Relaxed structures: P-3m1 MgI2(01-11) on Fddd Sc2Se3(001)

4 cells of MgI2(01-11) on 3 of Sc2Se3(001), with [1-213] along [100]; the film is strained by +1.4% and −4.4% in the plane and +1.1% along its normal. The learned potential PET-MAD placed the film on the substrate, for up to three pairs of terminations. DFT then relaxed up to 6 Å on each side of the interface, with the rest of the substrate held and the rest of the film rigid, and the same atoms of each slab alone.

The interface (48 I, 24 Mg, 48 Sc and 72 Se atoms), relaxed in r2SCAN+rVV10:
192
Lattice="-4.448 6.2713 0 -11.0391 -12.5427 0 0 0 56" pbc="T T F"
Se -11.19 -7.928 7.435
Se -13.143 -4.618 7.438
Se -6.498 -4.618 7.438
Se -8.993 -1.657 7.435
Se -2.348 -1.657 7.435
Se -4.301 1.654 7.438
Sc -11.069 -3.13 7.809
Sc -4.424 -3.13 7.809
Sc -2.227 3.141 7.809
Sc -9.943 -9.405 9.294
Sc -12.165 -6.266 9.303
Sc -5.52 -6.266 9.303
Sc -7.746 -3.133 9.294
Sc -3.323 0.005 9.303
Sc -5.549 3.138 9.294
Se -14.398 -7.787 9.446
Se -7.753 -7.787 9.446
Se -9.935 -4.75 9.443
Se -5.556 -1.516 9.446
Se -7.738 1.521 9.443
Se -1.093 1.521 9.443
Se -11.065 -7.876 11.253
Se -13.262 -4.666 11.253
Se -6.616 -4.666 11.253
Sc -11.067 -3.135 11.346
Sc -4.422 -3.135 11.346
Se -8.868 -1.605 11.253
Se -2.223 -1.605 11.253
Se -4.42 1.606 11.253
Sc -2.225 3.136 11.346
Se -12.154 -10.939 13.225
Sc -9.941 -9.407 13.202
Se -7.727 -7.875 13.225
Se -9.957 -4.668 13.225
Sc -7.744 -3.136 13.202
Se -5.53 -1.603 13.225
Se -7.76 1.603 13.225
Sc -5.546 3.136 13.202
Se -3.333 4.668 13.225
Se -11.042 -7.855 15.112
Sc -8.842 -6.271 15.085
Se -13.288 -4.688 15.112
Se -6.643 -4.688 15.112
Sc -11.066 -3.136 15.139
Sc -4.421 -3.136 15.139
Se -8.845 -1.583 15.112
Se -2.2 -1.583 15.112
Sc -6.645 0 15.085
Sc 0 0 15.085
Se -4.446 1.583 15.112
Sc -2.224 3.136 15.139
Se -12.118 -10.989 16.998
Sc -9.941 -9.407 17.022
Se -7.763 -7.825 16.998
Se -9.921 -4.718 16.998
Sc -7.744 -3.136 17.022
Se -5.566 -1.554 16.998
Se -7.724 1.554 16.998
Sc -5.546 3.136 17.022
Se -3.369 4.718 16.998
Se -11.02 -7.853 18.976
Sc -8.842 -6.271 18.953
Se -13.309 -4.689 18.976
Se -6.664 -4.689 18.976
Se -8.823 -1.582 18.976
Se -2.178 -1.582 18.976
Sc -6.645 0 18.953
Sc 0 0 18.953
Se -4.467 1.582 18.976
Sc -12.165 -6.271 20.835
Sc -5.52 -6.271 20.835
Sc -3.322 0 20.835
Sc -9.941 -9.407 20.89
Se -7.741 -7.824 20.863
Se -9.943 -4.719 20.863
Sc -7.744 -3.136 20.89
Se -5.544 -1.552 20.863
Se -7.746 1.552 20.863
Se -1.101 1.552 20.863
Sc -5.546 3.136 20.89
Se -3.347 4.719 20.863
Se -11.055 -7.804 22.749
Se -13.274 -4.739 22.749
Se -6.629 -4.739 22.749
Se -8.858 -1.532 22.749
Se -2.213 -1.532 22.749
Se -4.432 1.532 22.749
Sc -8.842 -6.271 22.773
Sc -6.645 0 22.773
Sc 0 0 22.773
Se -14.37 -7.802 24.682
Se -7.721 -7.806 24.707
Sc -12.167 -6.272 24.655
Se -9.968 -4.733 24.671
Se -5.522 -1.54 24.715
Sc -9.969 -0.005 24.658
Sc -3.322 0 24.651
Se -7.758 1.524 24.726
Se -1.125 1.531 24.717
Sc -13.303 -9.344 26.588
Se -11.087 -7.837 26.599
Sc -15.433 -6.268 26.619
Sc -8.908 -6.274 26.6
Se -13.267 -4.699 26.591
Se -6.656 -4.68 26.579
Sc -11.043 -3.192 26.586
Sc -4.404 -3.148 26.628
Se -8.89 -1.566 26.629
Se -2.164 -1.6 26.565
Se -4.408 1.563 26.616
Sc -6.639 -0.015 26.668
Sc -5.59 -6.219 28.327
Sc -3.246 -0.056 28.299
Se -7.696 -7.867 28.423
Sc -12.187 -6.261 28.418
Se -10.042 -4.778 28.421
Se -1.161 1.635 28.429
Se -14.319 -7.789 28.466
Se -5.364 -1.499 28.451
Se -7.885 1.46 28.535
Mg -11.901 -10.321 30.935
Mg -7.944 -8.447 30.924
I -10.83 -7.638 31.041
I -13.526 -4.85 30.968
I -6.578 -5.649 31.247
I -2.353 -0.375 31.222
I -9.783 -3.094 31.525
I -6.058 -1.711 31.892
Mg -8.584 -0.651 32.041
I -3.547 3.336 31.953
Mg -4.805 0.731 32.181
I -7.377 2.025 32.23
I -8.054 -8.484 34.205
I -11.695 -10.315 34.444
I -8.65 -0.879 34.858
Mg -3.313 3.212 34.889
I -4.566 0.585 34.96
Mg -10.611 -7.758 35.078
Mg -6.816 -6.073 35.131
Mg -7.281 1.731 35.053
I -13.21 -6.643 35.236
I -9.454 -4.992 35.313
I -6.001 4.338 35.319
I -5.555 -3.471 35.365
I -10.449 -8.082 37.927
I -6.578 -6.514 37.927
I -7.154 1.325 37.927
I -3.282 2.893 37.927
Mg -13.096 -6.999 38.242
Mg -9.224 -5.431 38.242
Mg -5.352 -3.863 38.242
Mg -5.928 3.976 38.242
I -11.87 -4.344 38.557
I -7.998 -2.776 38.557
I -4.127 -1.208 38.557
I -0.255 0.36 38.557
I -12.926 -7.346 41.149
I -9.054 -5.779 41.149
I -5.183 -4.211 41.149
I -5.759 3.628 41.149
Mg -11.701 -4.695 41.465
Mg -7.829 -3.128 41.465
Mg -3.957 -1.56 41.465
Mg -0.085 0.008 41.465
I -9.899 -9.88 41.78
I -10.475 -2.041 41.78
I -6.603 -0.473 41.78
I -2.732 1.095 41.78
I -11.547 -5.067 44.363
I -7.676 -3.499 44.363
I -3.804 -1.931 44.363
I -4.38 5.908 44.363
Mg -9.752 -10.273 44.683
Mg -10.328 -2.434 44.683
Mg -6.456 -0.866 44.683
Mg -2.585 0.702 44.683
I -12.416 -9.151 44.907
I -8.544 -7.583 44.907
I -9.12 0.256 44.907
I -5.249 1.824 44.907
I -9.623 -10.605 47.573
I -10.199 -2.766 47.573
I -6.327 -1.198 47.573
I -2.456 0.37 47.573
Mg -12.301 -9.394 47.721
Mg -8.43 -7.826 47.721
Mg -9.006 0.013 47.721
Mg -5.134 1.581 47.721
I -10.974 -7.066 48.584
I -7.102 -5.498 48.584
I -7.679 2.341 48.584
I -3.807 3.909 48.584

The strained slab of P-3m1 MgI2(01-11) alone (48 I and 24 Mg atoms), relaxed in r2SCAN+rVV10:
72
Lattice="-4.448 6.2713 0 -11.0391 -12.5427 0 0 0 30.72" pbc="T T F"
I -13.841 -4.596 6.626
I -9.971 -3.03 6.624
I -6.098 -1.461 6.622
I -2.228 0.106 6.625
Mg -11.937 -10.111 7.491
Mg -8.066 -8.541 7.489
Mg -8.641 -0.704 7.493
Mg -4.769 0.867 7.491
I -10.742 -7.333 7.645
I -6.869 -5.764 7.645
I -7.446 2.075 7.644
I -3.572 3.645 7.646
I -11.801 -10.377 10.308
I -7.929 -8.812 10.304
I -8.506 -0.976 10.31
I -4.636 0.596 10.306
Mg -10.592 -7.69 10.526
Mg -6.722 -6.124 10.526
Mg -7.301 1.715 10.526
Mg -3.428 3.284 10.527
I -13.242 -6.628 10.862
I -9.371 -5.058 10.864
I -5.503 -3.492 10.864
I -6.079 4.346 10.864
I -10.451 -8.08 13.441
I -6.579 -6.512 13.441
I -7.155 1.327 13.441
I -3.283 2.895 13.441
Mg -13.097 -6.997 13.756
Mg -9.225 -5.429 13.756
Mg -5.353 -3.861 13.756
Mg -5.929 3.978 13.756
I -11.871 -4.342 14.072
I -7.999 -2.774 14.072
I -4.128 -1.206 14.072
I -0.256 0.362 14.072
I -12.927 -7.345 16.664
I -9.056 -5.777 16.664
I -5.184 -4.209 16.664
I -5.76 3.63 16.664
Mg -11.702 -4.694 16.979
Mg -7.83 -3.126 16.979
Mg -3.958 -1.558 16.979
Mg -0.086 0.01 16.979
I -9.9 -9.878 17.294
I -10.476 -2.039 17.294
I -6.604 -0.471 17.294
I -2.733 1.097 17.294
I -11.549 -5.065 19.877
I -7.677 -3.497 19.877
I -3.805 -1.929 19.877
I -4.381 5.91 19.877
Mg -9.753 -10.271 20.198
Mg -10.329 -2.432 20.198
Mg -6.457 -0.864 20.198
Mg -2.586 0.704 20.198
I -12.417 -9.149 20.421
I -8.545 -7.581 20.421
I -9.122 0.258 20.421
I -5.25 1.826 20.421
I -9.624 -10.603 23.087
I -10.2 -2.764 23.087
I -6.329 -1.196 23.087
I -2.457 0.371 23.087
Mg -12.303 -9.392 23.235
Mg -8.431 -7.824 23.235
Mg -9.007 0.015 23.235
Mg -5.135 1.583 23.235
I -10.975 -7.064 24.098
I -7.104 -5.496 24.098
I -7.68 2.343 24.098
I -3.808 3.911 24.098
